Relaxed point defects in ZnY2S4 (Fd-3m)

Each is one defect in a periodic cell, named by the atoms that it adds and removes. Nearby atoms may have rearranged, and its site needn't be the most stable one. Unless it was free, the lattice is the bulk crystal's, which may come from another functional.

One Zn vacancy (S40Y20Zn9), relaxed in r2SCAN:
69
Lattice="10.9747 0 0 5.4873 -5.4873 10.9747 -10.9747 -5.4873 -16.462" pbc="T T T"
S -5.478 -5.478 -13.723
Y -2.728 -5.493 -13.707
S -0.103 -5.593 -13.612
Zn -6.874 -6.843 -12.367
Y -2.755 -8.232 -10.969
S -2.757 -5.5 -10.957
Y -0.016 -5.501 -10.992
S 2.731 -5.479 -10.958
Zn -4.121 -4.11 -9.598
Y -5.503 -8.217 -8.214
S -2.756 -8.239 -8.248
S 2.731 -8.218 -8.249
S -5.509 -5.471 -8.239
S 0 -5.479 -8.23
Y 2.733 -5.487 -8.236
S 2.731 -2.752 -8.232
Y 0 -2.749 -8.233
Zn -1.387 -6.875 -6.839
S 5.384 -8.126 -5.593
S 2.734 -10.97 -5.478
S 0.01 -8.241 -5.482
Y 2.759 -8.225 -5.499
S -2.755 -5.465 -5.476
S 2.729 -5.476 -5.508
Y 5.472 -5.507 -5.498
Y -2.744 -2.746 -5.482
S -0.014 -2.724 -5.501
S 5.5 -2.745 -5.479
Zn 1.377 -4.111 -4.121
S 2.734 -8.236 -2.753
S 5.5 -5.471 -2.752
S 2.766 -2.752 -2.76
S 8.231 -2.743 -2.752
Y -0.015 -8.22 -2.738
Y -2.728 -5.505 -2.73
S 0.013 -5.47 -2.731
Y 5.498 -2.749 -2.744
S -2.64 -8.125 -2.638
Zn 4.131 -6.88 -1.388
Zn 9.618 -1.351 -1.356
S 2.847 -0.106 -0.105
S 0.015 -8.21 0.011
S 5.499 -8.242 0.022
Y 8.246 -8.22 -0.02
Y 0.011 -5.482 0.001
S 2.744 -5.488 0.008
S 8.253 -5.479 0.016
S 0.012 -2.76 0.008
S 5.5 -2.761 -0.013
Y 2.759 -2.726 -0.014
Y 5.472 -0.011 -0.006
Zn 6.864 -4.12 1.377
Y 2.743 -5.485 2.738
S 10.987 -5.486 2.736
S 2.732 -2.766 2.733
S 2.758 -8.217 2.764
S 5.473 -5.507 2.757
S 8.216 -2.755 2.765
Y 10.96 -2.724 2.754
Zn 9.603 -6.859 4.116
S 2.758 -5.501 5.467
Y 5.488 -5.482 5.49
S 8.219 -5.479 5.488
S 5.487 -2.752 5.486
S 10.953 -2.76 5.495
Zn 12.341 -4.121 6.854
S 5.499 -5.476 8.209
S 10.99 -5.508 8.22
Y 8.246 -5.498 8.251
